Relaxed surfaces of WFeBr3Cl3 (Pmma)

Miller indices refer to the conventional cell with roughly a = 6.2 Å, b = 10.9 Å, c = 6.4 Å. A slab's termination, or an adsorbate's site, needn't be the most stable one. Unless it was free, the lattice is the bulk crystal's, which may come from another functional.

A (021) slab (18 Br, 18 Cl, 6 Fe and 6 W atoms), relaxed in r2SCAN+rVV10+U with the first 20 atoms held:
48
Lattice="6.1079 0 0 0 16.9351 0 0 0 29.0961" pbc="T T F"
Cl 1.527 9.158 12.14
Br 4.581 3.294 12.253
Cl 1.527 12.33 12.738
Br 4.581 6.878 12.888
Cl 4.581 10.591 13.363
W 0 4.898 13.622
W 3.054 4.898 13.622
Cl 1.527 16.14 13.88
Br 1.527 2.918 14.355
Cl 4.581 14.401 14.506
Br 1.527 6.502 14.991
Cl 4.581 0.638 15.104
Br 4.581 4.484 15.692
Br 1.527 10.21 15.733
Fe 0 15.815 15.713
Fe 3.054 15.815 15.713
Cl 1.527 14.056 16.321
Br 4.581 8.192 16.434
Cl 1.527 0.293 16.919
Br 4.581 11.776 17.07
Br 1.537 0.305 7.278
Br 4.591 15.249 7.996
Br 4.591 1.919 8.625
W 0.006 16.869 9.357
W 3.067 16.869 9.357
Cl 1.527 11.245 9.708
Br 1.537 14.891 10.085
Cl 4.581 9.528 10.316
Br 1.537 1.544 10.723
Cl 4.581 12.683 10.928
Br 4.591 16.484 11.438
Br 1.527 5.302 11.546
Fe 0 10.922 11.533
Fe 3.054 10.922 11.535
Cl 4.581 15.485 17.538
W 0.002 9.799 17.807
W 3.052 9.799 17.807
Cl 1.527 4 17.986
Br 1.527 7.816 18.548
Cl 4.582 2.216 18.568
Cl 4.582 5.379 19.241
Br 1.527 11.415 19.175
Fe 0.001 3.603 19.804
Fe 3.055 3.604 19.802
Br 4.581 9.412 19.884
Cl 1.528 1.836 20.364
Cl 1.528 4.973 21.053
Cl 4.581 3.218 21.618

A (031) slab (24 Br, 24 Cl, 8 Fe and 8 W atoms), relaxed in r2SCAN+rVV10+U with the first 24 atoms held:
64
Lattice="6.1079 0 0 0 22.2299 0 0 0 28.519" pbc="T T F"
Br 4.581 3.764 11.624
Cl 4.581 15.097 11.748
W 0 5.597 12.667
W 3.054 5.597 12.667
Fe 0 16.712 12.667
Fe 3.054 16.712 12.667
Cl 1.527 15.099 13.595
Cl 1.527 18.327 13.586
Br 1.527 7.43 13.71
Br 1.527 11.211 13.741
Br 1.527 3.79 13.759
Cl 1.527 0.054 13.992
Cl 4.581 16.737 14.527
Br 4.581 5.58 14.778
Br 4.581 9.361 14.809
Br 4.581 13.001 14.759
Cl 4.581 1.692 14.924
Cl 4.581 20.694 14.933
Fe 0 0.079 15.852
Fe 3.054 0.079 15.852
W 0 11.194 15.852
W 3.054 11.194 15.852
Cl 1.527 1.694 16.771
Br 1.527 13.027 16.895
Br 1.53 22.108 7.297
Cl 1.528 11.358 7.684
Br 4.584 1.719 8.314
Br 4.584 20.288 8.379
Cl 4.582 9.732 8.562
Cl 4.582 12.942 8.663
W 3.061 22.137 9.41
W 6.107 22.138 9.41
Fe 0.001 11.309 9.537
Fe 3.054 11.308 9.539
Br 1.53 1.749 10.443
Cl 1.528 9.665 10.413
Cl 1.528 12.897 10.5
Br 1.53 20.332 10.498
Br 1.527 5.61 10.552
Cl 1.527 16.682 10.813
Cl 4.582 11.254 11.397
Br 4.584 22.154 11.526
Br 4.581 7.406 11.57
Cl 4.581 18.317 11.73
Cl 1.527 20.704 16.789
Br 1.527 9.385 16.949
Br 1.524 16.867 16.993
Cl 1.526 5.537 17.122
Cl 4.581 0.109 17.706
Cl 4.58 3.895 18.018
Br 4.581 11.182 17.967
Br 4.578 18.689 18.021
Cl 4.58 7.127 18.106
Br 4.578 15.043 18.076
Fe 3.054 5.483 18.98
Fe 6.107 5.482 18.982
W 0.001 16.884 19.109
W 3.047 16.884 19.109
Cl 1.526 3.849 19.856
Cl 1.526 7.059 19.957
Br 1.524 18.733 20.14
Br 1.524 15.072 20.205
Cl 4.58 5.433 20.835
Br 4.578 16.913 21.222

A (021) slab (18 Br, 18 Cl, 6 Fe and 6 W atoms), relaxed in r2SCAN+rVV10+U with the first 20 atoms held:
48
Lattice="6.1079 0 0 0 16.9351 0 0 0 27.284" pbc="T T F"
Br 4.581 11.623 11.531
Br 1.527 0.414 11.571
Fe 0 6.019 11.551
Fe 3.054 6.019 11.551
Cl 1.527 4.26 12.16
Br 4.581 15.331 12.273
Cl 1.527 7.432 12.758
Br 4.581 1.98 12.909
Cl 4.581 5.693 13.384
W 0 0 13.642
W 3.054 0 13.642
Cl 1.527 11.242 13.9
Br 1.527 14.955 14.375
Cl 4.581 9.503 14.526
Br 1.527 1.604 15.011
Cl 4.581 12.675 15.124
Fe 0 10.917 15.733
Fe 3.054 10.917 15.733
Br 4.581 16.521 15.713
Br 1.527 5.312 15.753
Br 1.527 12.343 7.363
Cl 1.509 16.17 7.926
Br 4.582 10.364 8.083
Cl 1.503 2.859 8.663
Br 4.583 13.973 8.698
Fe 2.371 0.919 8.931
Cl 4.481 0.842 9.351
W 3.063 11.991 9.436
W 6.101 11.99 9.437
Cl 1.525 6.357 9.734
Br 1.528 10.017 10.172
Cl 4.58 4.617 10.344
Br 1.528 13.6 10.806
Cl 4.58 7.777 10.947
Cl 1.526 9.158 16.338
Br 4.582 3.336 16.479
Cl 1.526 12.318 16.94
Br 4.582 6.918 17.111
Cl 4.58 10.578 17.55
W 0.009 4.944 17.848
W 3.047 4.945 17.847
Cl 1.428 16.094 17.932
Fe 5.426 16.016 18.353
Br 1.529 2.962 18.586
Cl 4.559 14.075 18.619
Br 1.528 6.571 19.201
Cl 4.564 0.765 19.358
Br 4.581 4.593 19.921

A (011) slab (12 Br, 12 Cl, 4 Fe and 4 W atoms), relaxed in r2SCAN+rVV10+U with the first 8 atoms held:
32
Lattice="6.1079 0 0 0 12.7426 0 0 0 23.9373" pbc="T T F"
Cl 4.581 5.463 10.814
Cl 1.527 7.31 10.794
Br 1.527 1.066 11.01
Br 4.581 11.672 11.01
Br 4.581 2.189 12.927
Br 1.527 4.325 12.927
Cl 4.581 8.687 13.144
Cl 1.527 10.534 13.123
Br 1.527 1.04 7.347
Br 4.581 11.664 7.361
Cl 4.581 5.468 7.587
Cl 1.527 7.291 7.579
Br 4.581 2.104 9.139
Cl 1.527 4.518 9.194
Fe 3.055 6.381 9.196
Fe 6.107 6.381 9.196
Cl 4.581 8.243 9.209
Br 1.527 10.627 9.204
W 0 12.736 9.183
W 3.054 12.736 9.183
Br 4.581 5.371 14.733
Cl 1.527 7.754 14.729
Fe 0.001 9.616 14.741
Fe 3.053 9.616 14.741
Cl 4.581 11.479 14.744
Br 1.527 1.15 14.799
W 0 3.261 14.754
W 3.054 3.261 14.754
Cl 4.581 8.706 16.358
Cl 1.527 10.53 16.351
Br 4.581 2.215 16.591
Br 1.527 4.334 16.577

A (001) slab (12 Br, 12 Cl, 4 Fe and 4 W atoms), relaxed in r2SCAN+rVV10+U with the first 10 atoms held:
32
Lattice="6.1079 0 0 0 10.9955 0 0 0 28.3673" pbc="T T F"
Fe 0 5.498 12.699
Fe 3.054 5.498 12.699
Cl 4.581 3.893 13.641
Cl 4.581 7.102 13.641
Br 4.581 0 13.81
Cl 1.527 5.498 14.557
Br 1.527 1.843 14.889
Br 1.527 9.152 14.889
W 0 0 15.919
W 3.054 0 15.919
Br 4.58 0 7.252
Br 1.526 1.836 8.317
Br 1.526 9.159 8.317
W 0 0 9.366
W 3.053 0 9.366
Br 4.58 1.835 10.412
Br 4.58 9.16 10.412
Cl 4.581 5.498 10.848
Br 1.526 0 11.48
Cl 1.527 3.891 11.761
Cl 1.527 7.104 11.761
Br 4.581 1.828 16.968
Br 4.581 9.168 16.968
Cl 4.582 5.498 17.16
Br 1.527 0 18.036
Cl 1.527 3.891 18.085
Cl 1.527 7.105 18.085
Fe 0.001 5.498 19.019
Fe 3.054 5.498 19.019
Cl 4.582 3.898 19.96
Cl 4.582 7.097 19.96
Cl 1.528 5.498 20.871

A (010) slab (12 Br, 12 Cl, 4 Fe and 4 W atoms), relaxed in r2SCAN+rVV10+U with the first 16 atoms held:
32
Lattice="6.1079 0 0 0 6.44 0 0 0 34.6811" pbc="T T F"
Br 4.581 1.03 12.629
Br 1.527 5.41 12.629
W 0 0 14.472
W 3.054 0 14.472
Br 1.527 2.109 14.472
Br 4.581 4.331 14.472
Br 4.581 1.03 16.316
Br 1.527 5.41 16.316
Cl 1.527 2.278 18.365
Cl 4.581 4.162 18.365
Cl 4.581 1.362 19.97
Fe 0 3.22 19.97
Fe 3.054 3.22 19.97
Cl 1.527 5.078 19.97
Cl 1.527 2.278 21.575
Cl 4.581 4.162 21.575
Cl 1.527 2.286 7.343
Cl 4.581 4.154 7.343
Cl 4.581 1.36 8.937
Fe 0 3.22 8.945
Fe 3.054 3.22 8.946
Cl 1.527 5.08 8.937
Cl 1.527 2.283 10.553
Cl 4.581 4.157 10.553
Br 4.581 1.029 23.629
Br 1.527 5.411 23.629
W 0 0 25.472
W 3.054 0 25.473
Br 1.527 2.108 25.467
Br 4.581 4.332 25.467
Br 4.581 1.03 27.318
Br 1.527 5.41 27.318
